Relaxed structures: P-3m1 PtSe2(0001) on P-31m Li2ZrF6(10-11)

5 cells of PtSe2(0001) on 2 of Li2ZrF6(10-11), with [1-100] along [11-2-3]; the film is strained by +4.4% and −2.2% in the plane and −1.3% along its normal. The learned potential PET-MAD placed the film on the substrate, for up to three pairs of terminations. DFT then relaxed up to 6 Å on each side of the interface, with the rest of the substrate held and the rest of the film rigid, and the same atoms of each slab alone.

The interface (72 F, 24 Li, 15 Pt, 30 Se and 12 Zr atoms), relaxed in r2SCAN+rVV10:
153
Lattice="-2.4526 6.2692 0 -7.3579 -6.2692 0 0 0 48" pbc="T T F"
F -6.549 -0.447 6.729
F -1.644 -0.447 6.729
F -6.529 -5.405 7.715
F -4.076 0.865 7.715
Li -7.488 -3.924 8.226
F -8.238 -2.083 8.235
F -3.333 -2.083 8.235
Li -5.036 2.345 8.226
Zr -7.434 -0.195 8.408
Zr -2.528 -0.195 8.408
F -6.663 1.697 8.71
F -1.758 1.697 8.71
Li -4.878 -2.788 9.224
Li -2.426 3.481 9.224
F -5.78 -1.05 9.318
F -3.327 5.219 9.318
F -6.563 -3.593 9.849
F -4.11 2.676 9.849
F -8.183 -0.12 10.346
F -3.278 -0.12 10.346
F -4.085 -2.67 10.916
F -1.633 3.599 10.916
Li -4.908 -0.837 11.116
Li -2.455 5.433 11.116
F -5.713 0.923 11.443
F -0.808 0.923 11.443
Zr -7.344 -3.525 11.73
Zr -4.892 2.745 11.73
F -6.521 -1.701 11.937
F -4.068 4.568 11.937
Li -7.368 0.067 12.16
Li -2.463 0.067 12.16
F -5.718 -4.426 12.501
F -3.265 1.843 12.501
F -8.992 -0.756 12.985
F -4.087 -0.756 12.985
F -8.176 -3.465 13.558
F -5.723 2.804 13.558
F -6.542 0.204 14.027
F -1.636 0.204 14.027
Li -7.358 1.984 14.313
Li -2.453 1.984 14.313
F -5.723 -2.507 14.598
F -3.271 3.763 14.598
Zr -4.905 -0.671 14.833
Zr -2.453 5.598 14.833
F -6.54 -5.105 15.069
F -4.087 1.165 15.069
Li -7.358 -3.326 15.354
Li -4.905 2.943 15.354
F -8.174 -1.546 15.64
F -3.269 -1.546 15.64
F -6.54 2.123 16.109
F -1.635 2.123 16.109
F -5.723 -0.586 16.682
F -0.818 -0.586 16.682
F -6.541 -3.186 17.151
F -4.089 3.083 17.151
Li -7.358 -1.407 17.437
Li -2.453 -1.407 17.437
F -8.176 0.372 17.722
F -3.271 0.372 17.722
Zr -4.905 -4.062 17.958
Zr -2.453 2.208 17.958
F -4.087 -2.226 18.193
F -1.635 4.043 18.193
Li -4.905 -0.447 18.478
Li -2.453 5.822 18.478
F -5.722 1.332 18.764
F -0.816 1.332 18.764
F -6.54 -1.268 19.233
F -1.634 -1.268 19.233
F -5.723 -3.977 19.806
F -3.271 2.292 19.806
F -8.998 -0.307 20.293
F -4.086 -0.307 20.294
Li -7.347 -4.791 20.609
Li -4.894 1.47 20.617
F -8.191 -3.019 20.839
F -5.729 3.246 20.847
Zr -7.367 -1.198 21.069
Zr -2.456 -1.198 21.068
F -6.546 0.627 21.337
F -1.632 0.623 21.341
Li -4.891 -3.88 21.644
Li -2.444 2.386 21.652
F -5.707 -2.052 21.848
F -3.266 4.217 21.888
F -6.529 -4.604 22.4
F -4.08 1.642 22.411
F -8.141 -1.131 22.955
F -3.226 -1.125 22.955
F -6.476 2.595 23.442
F -1.584 2.584 23.414
Li -4.913 -1.926 23.542
Li -2.472 4.334 23.592
F -5.604 -0.159 24.018
F -0.717 -0.137 24.102
Zr -7.277 -4.516 24.321
Zr -4.833 1.722 24.337
F -6.428 -2.651 24.487
Li -7.208 -0.818 24.628
Li -2.328 -0.813 24.625
F -4.046 3.604 24.567
F -8.208 0.689 25.049
F -3.267 0.719 25.06
F -8.165 -4.069 25.961
F -5.784 1.811 26.005
Se -5.559 -4.294 28.263
Se -8.5 -1.793 28.275
Se -5.049 -0.549 28.253
Se -1.619 0.671 28.311
Se -4.535 3.248 28.296
Pt -7.179 -0.08 29.547
Pt -7.667 -3.853 29.564
Pt -4.236 -2.592 29.554
Pt -3.744 1.161 29.566
Pt -3.249 4.927 29.612
Se -6.361 -2.131 30.816
Se -2.938 -0.886 30.847
Se -9.282 0.388 30.845
Se -5.875 1.628 30.823
Se -2.432 2.857 30.856
Se -5.538 -4.097 33.453
Se -8.481 -1.59 33.453
Se -5.047 -0.336 33.453
Se -1.613 0.918 33.453
Se -4.557 3.426 33.453
Pt -7.664 -3.646 34.739
Pt -4.231 -2.392 34.739
Pt -7.174 0.116 34.739
Pt -3.74 1.37 34.739
Pt -3.25 5.131 34.739
Se -6.847 -5.703 36.023
Se -6.356 -1.942 36.023
Se -2.922 -0.688 36.023
Se -5.866 1.82 36.023
Se -2.432 3.074 36.023
Se -5.541 -3.908 38.687
Se -8.484 -1.4 38.687
Se -5.051 -0.147 38.687
Se -1.617 1.107 38.687
Se -4.56 3.615 38.687
Pt -7.665 -3.449 39.956
Pt -4.231 -2.195 39.956
Pt -7.175 0.313 39.956
Pt -3.741 1.567 39.956
Pt -3.25 5.328 39.956
Se -6.849 -5.5 41.244
Se -6.359 -1.738 41.244
Se -2.925 -0.484 41.244
Se -5.868 2.024 41.244
Se -2.434 3.277 41.244

The slab of P-31m Li2ZrF6(10-11) alone (72 F, 24 Li and 12 Zr atoms), relaxed in r2SCAN+rVV10:
108
Lattice="-2.4526 6.2692 0 -7.3579 -6.2692 0 0 0 33.6" pbc="T T F"
F -6.549 -0.447 7.134
F -1.644 -0.447 7.134
F -6.529 -5.405 8.12
F -4.076 0.865 8.12
Li -7.488 -3.924 8.632
F -8.238 -2.083 8.64
F -3.333 -2.083 8.64
Li -5.036 2.345 8.632
Zr -7.434 -0.195 8.813
Zr -2.528 -0.195 8.813
F -6.663 1.697 9.115
F -1.758 1.697 9.115
Li -4.878 -2.788 9.63
Li -2.426 3.481 9.63
F -5.78 -1.05 9.723
F -3.327 5.219 9.723
F -6.563 -3.593 10.254
F -4.11 2.676 10.254
F -8.183 -0.12 10.752
F -3.278 -0.12 10.752
F -4.085 -2.67 11.322
F -1.633 3.599 11.322
Li -4.908 -0.837 11.522
Li -2.455 5.433 11.522
F -5.713 0.923 11.849
F -0.808 0.923 11.849
Zr -7.344 -3.525 12.136
Zr -4.892 2.745 12.136
F -6.521 -1.701 12.342
F -4.068 4.568 12.342
Li -7.368 0.067 12.565
Li -2.463 0.067 12.565
F -5.718 -4.426 12.906
F -3.265 1.843 12.906
F -8.992 -0.756 13.39
F -4.087 -0.756 13.39
F -8.176 -3.465 13.964
F -5.723 2.804 13.964
F -6.542 0.204 14.432
F -1.636 0.204 14.432
Li -7.358 1.984 14.718
Li -2.453 1.984 14.718
F -5.723 -2.507 15.004
F -3.271 3.763 15.004
Zr -4.905 -0.671 15.239
Zr -2.453 5.598 15.239
F -6.54 -5.105 15.475
F -4.087 1.165 15.475
Li -7.358 -3.326 15.76
Li -4.905 2.943 15.76
F -8.174 -1.546 16.046
F -3.269 -1.546 16.046
F -6.54 2.123 16.514
F -1.635 2.123 16.514
F -5.723 -0.586 17.088
F -0.818 -0.586 17.088
F -6.541 -3.186 17.556
F -4.089 3.083 17.556
Li -7.358 -1.407 17.843
Li -2.453 -1.407 17.843
F -8.176 0.372 18.128
F -3.271 0.372 18.128
Zr -4.905 -4.062 18.363
Zr -2.453 2.208 18.363
F -4.087 -2.226 18.599
F -1.635 4.043 18.599
Li -4.905 -0.447 18.884
Li -2.453 5.822 18.884
F -5.722 1.332 19.17
F -0.816 1.332 19.17
F -6.54 -1.268 19.639
F -1.634 -1.268 19.639
F -5.723 -3.977 20.212
F -3.271 2.292 20.212
F -8.998 -0.31 20.698
F -4.093 -0.31 20.698
Li -7.346 -4.8 21.037
Li -4.894 1.469 21.038
F -8.192 -3.03 21.259
F -5.74 3.239 21.259
Zr -7.369 -1.206 21.47
Zr -2.464 -1.206 21.47
F -6.548 0.617 21.754
F -1.643 0.617 21.754
Li -4.9 -3.894 22.077
Li -2.447 2.374 22.077
F -5.72 -2.058 22.277
F -3.267 4.212 22.277
F -6.536 -4.612 22.833
F -4.083 1.657 22.833
F -8.149 -1.134 23.351
F -3.244 -1.134 23.351
F -6.49 2.591 23.874
F -1.585 2.591 23.875
Li -4.93 -1.933 23.973
Li -2.478 4.336 23.974
F -5.606 -0.149 24.476
F -0.701 -0.149 24.476
Zr -7.285 -4.53 24.773
Zr -4.832 1.739 24.772
F -6.48 -2.646 24.944
F -4.028 3.623 24.944
Li -7.227 -0.806 24.985
Li -2.323 -0.805 24.986
F -8.173 0.703 25.452
F -3.268 0.703 25.453
F -5.685 1.968 26.467
F -0.779 1.967 26.468

The strained slab of P-3m1 PtSe2(0001) alone (15 Pt and 30 Se atoms), relaxed in r2SCAN+rVV10:
45
Lattice="-2.4526 6.2692 0 -7.3579 -6.2692 0 0 0 26.88" pbc="T T F"
Se -5.536 -4.297 6.935
Se -8.479 -1.789 6.934
Se -5.046 -0.535 6.935
Se -1.612 0.718 6.935
Se -4.555 3.226 6.935
Pt -7.663 -3.84 8.221
Pt -4.229 -2.586 8.221
Pt -7.172 -0.078 8.221
Pt -3.738 1.176 8.222
Pt -3.247 4.937 8.221
Se -6.355 -2.129 9.491
Se -2.921 -0.875 9.491
Se -9.298 0.379 9.492
Se -5.864 1.633 9.491
Se -2.431 2.887 9.492
Se -5.551 -4.076 12.155
Se -8.494 -1.568 12.155
Se -5.061 -0.314 12.155
Se -1.627 0.94 12.155
Se -4.57 3.447 12.155
Pt -7.678 -3.624 13.441
Pt -4.245 -2.37 13.441
Pt -7.188 0.137 13.441
Pt -3.754 1.391 13.441
Pt -3.264 5.153 13.441
Se -6.86 -5.681 14.724
Se -6.37 -1.92 14.724
Se -2.936 -0.666 14.724
Se -5.879 1.842 14.724
Se -2.446 3.096 14.724
Se -5.555 -3.886 17.389
Se -8.498 -1.379 17.389
Se -5.064 -0.125 17.389
Se -1.631 1.129 17.389
Se -4.574 3.637 17.389
Pt -7.679 -3.427 18.658
Pt -4.245 -2.173 18.658
Pt -7.188 0.334 18.658
Pt -3.755 1.588 18.658
Pt -3.264 5.35 18.658
Se -6.863 -5.478 19.946
Se -6.372 -1.716 19.946
Se -2.939 -0.463 19.946
Se -5.882 2.045 19.946
Se -2.448 3.299 19.946
